Relaxed structures: Im-3m W(100) on Cmcm CaSO4(010)

5 cells of W(100) on 1 of CaSO4(010), with [012] along [100]; the film is strained by −1.3% and −1.7% in the plane and +1.2% along its normal. The learned potential PET-MAD placed the film on the substrate, for up to three pairs of terminations. DFT then relaxed up to 6 Å on each side of the interface, with the rest of the substrate held and the rest of the film rigid, and the same atoms of each slab alone.

The strained slab of Im-3m W(100) alone (W40), relaxed in r2SCAN+rVV10:
40
Lattice="6.9452 0 0 0 6.9712 0 0 0 24" pbc="T T F"
W 0.618 0.606 6.476
W 3.484 1.443 6.474
W 5.933 3.076 6.474
W 5.107 5.959 6.472
W 2.047 4.51 6.554
W 5.522 1.027 8.041
W 1.366 2.466 7.996
W 4.087 3.828 7.997
W 0.006 5.194 7.996
W 2.728 6.557 7.994
W 0.66 0.341 9.629
W 3.436 1.71 9.628
W 6.202 3.118 9.63
W 4.838 5.906 9.63
W 2.047 4.511 9.668
W 5.52 1.026 11.224
W 1.349 2.428 11.217
W 4.124 3.811 11.217
W 6.917 5.212 11.217
W 2.746 6.595 11.216
W 0.659 0.329 12.835
W 3.437 1.723 12.835
W 6.215 3.117 12.835
W 2.047 4.511 12.835
W 4.826 5.906 12.835
W 5.521 1.026 14.402
W 1.353 2.421 14.402
W 4.132 3.815 14.402
W 6.91 5.209 14.402
W 2.742 6.603 14.402
W 0.662 0.33 16.059
W 3.44 1.724 16.059
W 6.218 3.119 16.059
W 2.05 4.513 16.059
W 4.829 5.907 16.059
W 5.528 1.025 17.494
W 1.361 2.42 17.494
W 4.139 3.814 17.494
W 6.917 5.208 17.494
W 2.75 6.602 17.494
